Relaxed surfaces of Sc7HoSe2 (Pma2)

Miller indices refer to the conventional cell with roughly a = 5.4 Å, b = 5.6 Å, c = 16.0 Å. A slab's termination, or an adsorbate's site, needn't be the most stable one. Unless it was free, the lattice is the bulk crystal's, which may come from another functional.

A (001) slab (4 Ho, 28 Sc and 8 Se atoms, net moment 0.2 μB), relaxed in r2SCAN with the first 26 atoms held:
40
Lattice="5.4372 0 0 0 5.5709 0 0 0 44.8482" pbc="T T F"
Sc 1.359 1.803 13.551
Sc 4.078 3.768 13.551
Sc 4.078 0.981 15.224
Sc 1.359 4.59 15.224
Sc 1.359 1.773 16.922
Sc 4.078 3.798 16.922
Sc 4.078 1.08 18.448
Sc 1.359 4.491 18.448
Ho 1.359 1.435 20.639
Ho 4.078 4.135 20.639
Se 4.078 1.371 21.238
Se 1.359 4.2 21.238
Se 1.359 1.408 23.61
Se 4.078 4.163 23.61
Sc 4.078 1.325 24.119
Sc 1.359 4.245 24.119
Sc 1.359 1.728 26.269
Sc 4.078 3.843 26.269
Sc 4.078 1.011 27.799
Sc 1.359 4.56 27.799
Sc 1.359 1.803 29.491
Sc 4.078 3.768 29.491
Sc 4.078 0.981 31.164
Sc 1.359 4.59 31.164
Sc 1.359 1.773 32.862
Sc 4.078 3.798 32.862
Se 1.359 1.417 7.6
Se 4.078 4.154 7.6
Sc 4.078 1.279 8.333
Sc 1.359 4.292 8.333
Sc 1.359 1.735 10.31
Sc 4.078 3.836 10.31
Sc 4.078 1.012 11.837
Sc 1.359 4.559 11.837
Sc 4.078 1.074 34.387
Sc 1.359 4.497 34.387
Ho 1.359 1.453 36.482
Ho 4.078 4.118 36.482
Se 4.078 1.364 37.244
Se 1.359 4.207 37.244

A (010) slab (8 Ho, 56 Sc and 16 Se atoms), relaxed in r2SCAN:
80
Lattice="5.4372 0 0 0 31.8801 0 0 0 24.5205" pbc="T T F"
Se 4.078 9.122 7.749
Se 4.078 25.062 7.749
Sc 4.078 2.599 7.762
Sc 4.078 14.953 7.774
Sc 4.078 18.54 7.762
Sc 4.078 30.893 7.774
Se 1.359 6.638 7.942
Se 1.359 22.578 7.942
Sc 4.078 11.801 7.992
Sc 4.078 27.741 7.992
Ho 1.359 9.489 8.261
Ho 1.359 25.429 8.261
Sc 4.078 6.368 8.362
Sc 4.078 22.308 8.362
Sc 1.359 0.832 8.527
Sc 1.359 13.402 8.489
Sc 1.359 16.772 8.527
Sc 1.359 29.343 8.489
Sc 1.359 4.07 8.563
Sc 1.359 20.01 8.563
Sc 4.078 0.85 10.374
Sc 4.078 16.79 10.374
Sc 4.078 4.077 10.511
Sc 4.078 13.421 10.542
Sc 4.078 20.017 10.511
Sc 4.078 29.361 10.542
Ho 4.078 9.724 10.771
Ho 4.078 25.665 10.771
Sc 1.359 6.151 10.892
Se 4.078 6.759 10.949
Se 1.359 9.064 10.925
Sc 1.359 22.091 10.892
Se 4.078 22.699 10.949
Se 1.359 25.004 10.925
Sc 1.359 11.854 11.14
Sc 1.359 27.794 11.14
Sc 1.359 15.122 11.248
Sc 1.359 31.062 11.248
Sc 1.359 2.519 11.267
Sc 1.359 18.459 11.267
Sc 4.078 2.519 13.254
Sc 4.078 15.122 13.273
Sc 4.078 18.459 13.254
Sc 4.078 31.062 13.273
Sc 4.078 11.854 13.381
Sc 4.078 27.794 13.381
Sc 4.078 6.151 13.629
Se 1.359 6.759 13.572
Se 4.078 9.064 13.596
Sc 4.078 22.091 13.629
Se 1.359 22.699 13.572
Se 4.078 25.004 13.596
Ho 1.359 9.724 13.75
Ho 1.359 25.665 13.75
Sc 1.359 4.077 14.01
Sc 1.359 13.421 13.979
Sc 1.359 20.017 14.01
Sc 1.359 29.361 13.979
Sc 1.359 0.85 14.147
Sc 1.359 16.79 14.147
Sc 4.078 0.832 15.993
Sc 4.078 4.07 15.957
Sc 4.078 13.402 16.031
Sc 4.078 16.772 15.993
Sc 4.078 20.01 15.957
Sc 4.078 29.343 16.031
Sc 1.359 6.368 16.159
Sc 1.359 22.308 16.159
Ho 4.078 9.489 16.259
Ho 4.078 25.429 16.259
Sc 1.359 11.801 16.528
Sc 1.359 27.741 16.528
Se 4.078 6.638 16.579
Se 4.078 22.578 16.579
Sc 1.359 14.953 16.747
Sc 1.359 30.893 16.747
Sc 1.359 2.599 16.758
Se 1.359 9.122 16.771
Sc 1.359 18.54 16.758
Se 1.359 25.062 16.771

A (010) slab (8 Ho, 56 Sc and 16 Se atoms), relaxed in r2SCAN:
80
Lattice="5.4372 0 0 0 31.8801 0 0 0 24.5171" pbc="T T F"
Sc 4.078 13.397 7.679
Sc 4.078 29.337 7.679
Sc 4.078 0.849 7.782
Se 1.359 9.187 7.797
Sc 4.078 16.789 7.782
Se 1.359 25.127 7.797
Se 4.078 6.695 7.923
Se 4.078 22.635 7.923
Ho 4.078 9.526 8.176
Ho 4.078 25.467 8.176
Sc 4.078 4.139 8.354
Sc 1.359 6.453 8.42
Sc 1.359 11.844 8.442
Sc 4.078 20.079 8.354
Sc 1.359 22.393 8.42
Sc 1.359 27.784 8.442
Sc 1.359 15.05 8.509
Sc 1.359 30.99 8.509
Sc 1.359 2.394 8.567
Sc 1.359 18.334 8.567
Sc 4.078 11.846 10.425
Sc 4.078 15.017 10.381
Sc 4.078 27.787 10.425
Sc 4.078 30.957 10.381
Sc 4.078 2.331 10.611
Sc 4.078 18.272 10.611
Sc 4.078 6.303 10.828
Sc 4.078 22.243 10.828
Se 4.078 9.104 10.883
Ho 1.359 9.742 10.875
Se 4.078 25.044 10.883
Ho 1.359 25.683 10.875
Se 1.359 6.789 10.969
Se 1.359 22.729 10.969
Sc 1.359 4.074 11.06
Sc 1.359 20.014 11.06
Sc 1.359 0.722 11.254
Sc 1.359 13.307 11.253
Sc 1.359 16.662 11.254
Sc 1.359 29.247 11.253
Sc 4.078 0.722 13.263
Sc 4.078 13.307 13.264
Sc 4.078 16.662 13.263
Sc 4.078 29.247 13.264
Sc 4.078 4.074 13.458
Se 4.078 6.789 13.548
Sc 4.078 20.014 13.458
Se 4.078 22.729 13.548
Se 1.359 9.104 13.634
Ho 4.078 9.742 13.642
Se 1.359 25.044 13.634
Ho 4.078 25.683 13.642
Sc 1.359 6.303 13.689
Sc 1.359 22.243 13.689
Sc 1.359 2.331 13.906
Sc 1.359 18.272 13.906
Sc 1.359 11.846 14.092
Sc 1.359 15.017 14.136
Sc 1.359 27.787 14.092
Sc 1.359 30.957 14.136
Sc 4.078 2.394 15.95
Sc 4.078 18.334 15.95
Sc 4.078 15.05 16.008
Sc 4.078 30.99 16.008
Sc 4.078 6.453 16.097
Sc 4.078 11.844 16.075
Sc 4.078 22.393 16.097
Sc 4.078 27.784 16.075
Sc 1.359 4.139 16.163
Sc 1.359 20.079 16.163
Ho 1.359 9.526 16.341
Ho 1.359 25.467 16.341
Se 1.359 6.695 16.594
Se 1.359 22.635 16.594
Sc 1.359 0.849 16.735
Se 4.078 9.187 16.72
Sc 1.359 16.789 16.735
Se 4.078 25.127 16.72
Sc 1.359 13.397 16.839
Sc 1.359 29.337 16.839

A (021) slab (8 Ho, 56 Sc and 16 Se atoms, net moment 2.6 μB), relaxed in r2SCAN with the first 34 atoms held:
80
Lattice="5.4372 0 0 0 32.3632 0 0 0 27.3969" pbc="T T F"
Sc 1.359 19.926 11.495
Sc 4.078 14.806 11.616
Sc 1.359 2.082 11.815
Sc 4.078 29.497 11.946
Sc 1.359 16.616 12.105
Sc 1.359 31.119 12.366
Ho 4.078 11.203 12.589
Sc 1.359 13.423 12.562
Se 4.078 26.798 12.712
Ho 1.359 27.4 12.673
Se 1.359 10.624 12.756
Se 4.078 8.281 13.127
Sc 4.078 23.952 13.164
Se 1.359 24.468 13.158
Sc 4.078 5.607 13.27
Sc 1.359 7.794 13.296
Sc 4.078 20.274 13.488
Sc 4.078 2.42 13.751
Sc 1.359 21.904 13.93
Sc 4.078 16.954 14.037
Sc 1.359 4.224 14.239
Sc 4.078 31.468 14.36
Sc 1.359 18.743 14.559
Sc 4.078 13.795 14.689
Sc 1.359 0.914 14.849
Sc 1.359 15.417 15.11
Ho 4.078 27.864 15.333
Sc 1.359 30.084 15.306
Ho 1.359 11.697 15.417
Se 4.078 11.096 15.456
Se 1.359 27.286 15.5
Sc 4.078 8.25 15.908
Se 1.359 8.766 15.902
Se 4.078 24.942 15.871
Se 1.359 23.383 7.549
Sc 4.078 22.837 7.971
Sc 4.078 19.424 8.093
Sc 1.359 20.968 8.598
Sc 4.078 15.855 8.654
Sc 4.078 30.483 9.007
Sc 1.359 17.761 9.134
Sc 4.078 12.779 9.408
Sc 1.359 0.088 9.452
Sc 1.359 14.446 9.644
Se 4.078 10.111 9.654
Se 1.359 26.508 9.726
Sc 1.359 29.219 9.908
Ho 4.078 26.892 9.988
Ho 1.359 10.56 10.07
Se 1.359 7.693 10.248
Sc 1.359 23.554 10.437
Se 4.078 24.044 10.363
Sc 4.078 21.318 10.575
Sc 4.078 3.494 10.741
Sc 4.078 7.498 10.667
Sc 4.078 18.107 10.949
Sc 4.078 0.277 11.31
Sc 1.359 5.278 11.305
Sc 1.359 24.483 15.725
Sc 4.078 22.288 15.869
Sc 4.078 4.536 16.215
Sc 4.078 19.063 16.429
Sc 4.078 1.299 16.681
Sc 1.359 6.21 16.668
Sc 1.359 20.935 16.864
Sc 4.078 15.751 17.085
Sc 1.359 3.088 17.278
Sc 4.078 30.485 17.313
Sc 1.359 17.42 17.515
Sc 1.359 32.24 17.829
Sc 1.359 14.245 17.873
Ho 4.078 11.901 18.015
Ho 1.359 28.455 18.018
Sc 1.359 8.797 18.496
Se 4.078 28.033 18.454
Sc 4.078 6.484 18.621
Se 1.359 11.642 18.551
Se 4.078 9.132 18.798
Sc 4.078 3.243 19.122
Sc 1.359 5.276 19.602

A (201) slab (8 Ho, 56 Sc and 16 Se atoms), relaxed in r2SCAN with the first 32 atoms held:
80
Lattice="5.5709 0 0 0 32.3405 0 0 0 25.6609" pbc="T T F"
Sc 1.728 10.581 10.797
Sc 3.843 26.751 10.797
Sc 4.56 12.089 11.054
Sc 1.011 28.259 11.054
Sc 1.803 13.758 11.339
Sc 3.768 29.928 11.339
Sc 4.59 15.406 11.62
Sc 0.981 31.576 11.62
Sc 3.798 0.91 11.905
Sc 1.773 17.081 11.905
Sc 1.08 2.414 12.162
Sc 4.491 18.584 12.162
Ho 4.135 4.574 12.53
Ho 1.435 20.745 12.53
Se 1.371 5.165 12.631
Se 4.2 21.335 12.631
Se 4.163 7.503 13.03
Se 1.408 23.673 13.03
Sc 1.325 8.005 13.115
Sc 4.245 24.175 13.115
Sc 3.843 10.124 13.477
Sc 1.728 26.294 13.477
Sc 1.011 11.632 13.734
Sc 4.56 27.802 13.734
Sc 3.768 13.3 14.019
Sc 1.803 29.471 14.019
Sc 0.981 14.949 14.3
Sc 4.59 31.119 14.3
Sc 1.773 0.453 14.585
Sc 3.798 16.624 14.585
Sc 4.491 1.957 14.842
Sc 1.08 18.127 14.842
Se 4.061 8.595 7.513
Se 1.51 24.766 7.513
Sc 1.178 9.221 7.992
Sc 4.393 25.391 7.992
Sc 3.761 11.038 8.364
Sc 1.81 27.208 8.364
Sc 1.002 12.561 8.487
Sc 4.569 28.731 8.487
Sc 3.781 14.23 8.771
Sc 1.79 30.4 8.771
Sc 0.995 15.857 9.045
Sc 4.576 32.027 9.045
Sc 1.758 1.321 9.334
Sc 3.813 17.491 9.334
Sc 4.519 2.836 9.672
Se 4.224 5.503 9.672
Sc 1.052 19.006 9.672
Se 1.347 21.673 9.673
Ho 1.465 5.048 9.938
Ho 4.106 21.219 9.938
Se 1.363 7.916 10.288
Sc 4.175 8.401 10.346
Se 4.208 24.086 10.288
Sc 1.396 24.571 10.346
Ho 1.374 4.179 15.353
Ho 4.197 20.349 15.353
Se 4.145 4.733 15.468
Se 1.426 20.904 15.468
Sc 4.211 7.537 15.58
Sc 1.36 23.707 15.58
Se 1.375 7.112 15.9
Sc 1.777 9.691 15.916
Se 4.196 23.283 15.9
Sc 3.794 25.861 15.916
Sc 4.552 11.224 16.303
Sc 1.019 27.394 16.303
Sc 1.809 12.83 16.586
Sc 3.762 29.001 16.586
Sc 4.577 14.456 16.862
Sc 0.994 30.626 16.862
Sc 1.79 16.117 17.139
Sc 3.781 32.287 17.139
Sc 0.992 1.438 17.325
Sc 4.579 17.609 17.325
Ho 4.017 3.368 17.864
Ho 1.554 19.538 17.864
Se 1.256 3.895 18.336
Se 4.315 20.065 18.336
